Relaxed structures: F-43m CuI(110) on I4/mcm SrS2(112)

2 cells of CuI(110) on 1 of SrS2(112), with [001] along [11-1]; the film is strained by +2.0% and −3.7% in the plane and +1.6% along its normal. The learned potential PET-MAD placed the film on the substrate, for up to three pairs of terminations. DFT then relaxed up to 6 Å on each side of the interface, with the rest of the substrate held and the rest of the film rigid, and the same atoms of each slab alone.

The interface (18 Cu, 18 I, 28 S and 14 Sr atoms), relaxed in r2SCAN+rVV10:
78
Lattice="5.7617 0 0 0 8.6307 0 0 0 51.2" pbc="T T F"
S 4.644 6.473 6.792
S 3.701 1.102 7.515
S 3.706 3.219 7.515
Sr 0.785 4.351 7.609
Sr 0.781 8.599 7.61
S 3.04 6.478 8.156
S 1.259 2.158 9.688
Sr 3.385 0.006 10.372
Sr 3.382 4.313 10.371
S 0.512 5.419 10.395
S 0.517 7.526 10.395
S 5.45 2.159 11.101
S 3.808 6.473 12.549
Sr 0.14 0 13.245
S 3.021 1.106 13.245
S 3.021 3.209 13.245
Sr 0.14 4.315 13.245
S 2.234 6.473 13.942
S 0.576 2.158 15.408
Sr 2.67 0 16.105
Sr 2.67 4.315 16.105
S 5.551 5.422 16.105
S 5.551 7.524 16.105
S 4.763 2.158 16.801
S 3.106 6.473 18.268
Sr 5.199 0 18.964
S 2.319 1.106 18.964
S 2.319 3.209 18.964
Sr 5.199 4.315 18.964
S 1.531 6.473 19.661
S 5.606 2.148 21.161
Sr 1.972 0.006 21.823
Sr 1.958 4.297 21.818
S 4.856 5.403 21.79
S 4.861 7.516 21.799
S 4.038 2.143 22.581
S 2.402 6.47 23.824
Sr 4.47 4.357 24.676
Sr 4.562 8.566 24.69
S 1.579 1.066 24.804
S 1.532 3.216 24.753
S 0.832 6.424 25.246
Cu 1.495 4.658 26.503
Cu 2.152 0.402 26.855
I 4.163 2.171 27.161
I 3.817 6.553 27.226
I 1.169 4.351 29.091
I 1.155 0.012 29.195
Cu 5.478 6.488 29.186
Cu 5.56 2.188 29.316
Cu 2.64 0.023 31.318
Cu 2.612 4.369 31.288
I 4.025 2.203 31.361
I 4.056 6.502 31.351
I 1.184 0.034 33.468
Cu 5.506 2.192 33.468
I 1.184 4.349 33.468
Cu 5.506 6.507 33.468
Cu 2.625 0.034 35.617
I 4.065 2.192 35.617
Cu 2.625 4.349 35.617
I 4.065 6.507 35.617
I 1.184 0.034 37.767
Cu 5.506 2.192 37.767
I 1.184 4.349 37.767
Cu 5.506 6.507 37.767
I 4.031 2.199 39.891
I 4.031 6.514 39.891
Cu 2.594 0.04 39.966
Cu 2.594 4.356 39.966
I 1.076 0.048 42.033
I 1.076 4.364 42.033
Cu 5.245 2.205 42.186
Cu 5.245 6.521 42.186
Cu 3.345 0.051 43.239
Cu 3.345 4.366 43.239
I 4.038 2.208 44.419
I 4.038 6.524 44.419

The strained slab of F-43m CuI(110) alone (18 Cu and 18 I atoms), relaxed in r2SCAN+rVV10:
36
Lattice="5.7617 0 0 0 8.6307 0 0 0 30.72" pbc="T T F"
I 4.016 2.423 6.57
I 4.025 6.727 6.582
Cu 3.295 0.291 7.72
Cu 3.361 4.601 7.801
Cu 5.222 2.044 8.766
Cu 5.241 6.344 8.778
I 1.073 4.285 8.934
I 1.063 8.611 8.948
Cu 2.602 0.034 11
Cu 2.606 4.353 10.982
I 4.032 2.187 11.079
I 4.035 6.506 11.079
I 1.191 0.019 13.199
Cu 5.513 2.177 13.199
I 1.191 4.335 13.199
Cu 5.513 6.492 13.199
Cu 2.632 0.019 15.348
I 4.072 2.177 15.348
Cu 2.632 4.335 15.348
I 4.072 6.492 15.348
I 1.191 0.019 17.498
Cu 5.513 2.177 17.498
I 1.191 4.335 17.498
Cu 5.513 6.492 17.498
I 4.038 2.184 19.622
I 4.038 6.5 19.622
Cu 2.601 0.025 19.697
Cu 2.601 4.341 19.697
I 1.083 0.034 21.764
I 1.083 4.349 21.764
Cu 5.252 2.19 21.917
Cu 5.252 6.506 21.917
Cu 3.352 0.036 22.97
Cu 3.352 4.351 22.97
I 4.045 2.194 24.15
I 4.045 6.509 24.15
